Relaxed surfaces of CaNdAlO4 (I4mm)

Miller indices refer to the conventional cell with roughly a = 3.7 Å, c = 12.1 Å. A slab's termination, or an adsorbate's site, needn't be the most stable one. Unless it was free, the lattice is the bulk crystal's, which may come from another functional.

A (001) slab (3 Al, 3 Ca, 3 Nd and 12 O atoms), relaxed in r2SCAN with the first 7 atoms held:
21
Lattice="3.6746 0 0 0 3.6746 0 0 0 31.7556" pbc="T T F"
O 1.837 1.837 13.845
Ca 0 0 14.126
Al 1.837 1.837 15.736
O 1.837 0 15.887
O 0 1.837 15.887
Nd 0 0 17.588
O 1.837 1.837 17.91
O 0 0 7.708
Ca 1.837 1.837 7.918
Al 0 0 9.521
O 1.837 0 9.784
O 0 1.837 9.784
Nd 1.837 1.837 11.449
O 0 0 11.897
O 0 0 20.008
Ca 1.837 1.837 20.167
Al 0 0 21.861
O 1.837 0 22.062
O 0 1.837 22.062
Nd 1.837 1.837 23.696
O 0 0 24.087

A (110) slab (4 Al, 4 Ca, 4 Nd and 16 O atoms), relaxed in r2SCAN:
28
Lattice="5.1966 0 0 -2.5983 6.0853 0 0 0 25.9132" pbc="T T F"
O 1.05 1.75 7.989
O 0.115 5.85 9.047
Al 2.442 1.612 9.108
Nd 0.061 3.491 9.072
Ca -2.572 6.038 9.061
O 2.67 3.685 9.173
O 4.026 1.718 10.124
O 1.409 1.689 10.561
Nd 2.614 3.459 11.637
O 0.008 3.744 11.591
Al -0.015 1.597 11.657
O 2.569 5.793 11.694
Ca 0.029 6.053 11.663
O 3.777 1.758 12.811
O 1.179 1.758 13.102
O -0.029 5.793 14.219
Ca -2.569 6.053 14.25
Al 2.583 1.597 14.256
Nd 0.015 3.459 14.276
O 2.606 3.744 14.323
O 4.007 1.689 15.352
O 1.427 1.718 15.789
O 0.072 3.685 16.74
Al -0.156 1.612 16.806
Nd 2.66 3.491 16.841
O -2.484 5.85 16.866
Ca 0.027 6.038 16.852
O 3.649 1.75 17.924

A (100) slab (6 Al, 6 Ca, 6 Nd and 24 O atoms), relaxed in r2SCAN:
42
Lattice="3.6746 0 0 0 12.1706 0 0 0 24.7064" pbc="T T F"
O 1.837 1.894 7.59
O 1.837 7.748 7.596
Al 0 7.52 7.795
Nd 0 3.453 7.897
O 0 5.687 7.909
O 0 9.967 8.034
Ca 0 12.141 7.974
Nd 1.837 9.527 9.398
O 1.837 11.966 9.486
Al 1.837 1.669 9.597
O 0 1.775 9.585
O 1.837 3.72 9.584
Ca 1.837 6.051 9.575
O 0 7.747 9.577
O 1.837 1.731 11.438
Al 0 7.68 11.404
O 1.837 7.81 11.405
O 0 5.771 11.482
O 0 9.849 11.476
Ca 0 12.155 11.483
Nd 0 3.445 11.555
O 1.837 3.764 13.23
Ca 1.837 6.069 13.223
Nd 1.837 9.53 13.152
O 1.837 11.856 13.224
Al 1.837 1.595 13.302
O 0 1.724 13.302
O 0 7.816 13.269
O 1.837 1.662 15.13
Al 0 7.754 15.109
O 1.837 7.86 15.122
O 0 9.805 15.122
Ca 0 12.136 15.131
O 0 5.881 15.22
Nd 0 3.441 15.308
O 1.837 3.881 16.672
Ca 1.837 6.055 16.732
Nd 1.837 9.538 16.809
O 1.837 11.772 16.798
Al 1.837 1.435 16.911
O 0 1.663 17.11
O 0 7.979 17.116

A (101) slab (8 Al, 8 Ca, 8 Nd and 32 O atoms), relaxed in r2SCAN with the first 20 atoms held:
56
Lattice="3.6746 0 0 0 12.7132 0 0 0 29.6345" pbc="T T F"
Ca 1.837 4.213 12.571
Ca 0 10.569 12.571
O 0 5.898 13.08
O 1.837 12.255 13.08
Nd 0 1.17 13.572
Nd 1.837 7.526 13.572
O 0 3.413 14.249
O 1.837 9.769 14.249
Al 0 5.223 14.795
O 1.837 5.367 14.839
Al 1.837 11.58 14.795
O 0 11.724 14.839
O 1.837 0.947 15.424
O 0 7.304 15.424
Ca 1.837 3.151 16.089
Ca 0 9.507 16.089
O 0 4.836 16.598
O 1.837 11.193 16.598
Nd 0 0.108 17.089
Nd 1.837 6.464 17.089
O 1.837 7.539 7.567
Al 0 7.819 7.908
O 0 9.411 8.682
O 1.837 3.181 8.81
Ca 1.837 5.254 9.208
Ca 0 11.628 9.282
O 1.837 0.362 9.437
O 0 6.846 9.421
Nd 0 2.283 9.834
Nd 1.837 8.645 10.118
O 0 4.514 10.799
O 1.837 10.773 10.869
Al 1.837 0.036 11.277
O 0 0.069 11.324
Al 0 6.296 11.283
O 1.837 6.48 11.312
O 1.837 1.958 11.945
O 0 8.327 11.893
O 0 2.348 17.806
O 1.837 8.72 17.856
Al 0 4.098 18.328
Al 1.837 10.555 18.32
O 1.837 4.311 18.377
O 0 10.608 18.385
O 0 6.307 18.876
O 1.837 12.471 18.931
Ca 0 8.443 19.527
Ca 1.837 1.983 19.874
O 0 4.026 20.277
O 1.837 10.197 20.282
Nd 1.837 5.435 20.444
Nd 0 11.768 20.539
O 0 1.139 20.913
O 1.837 7.614 21.098
Al 1.837 9.213 21.769
O 0 9.621 22.153
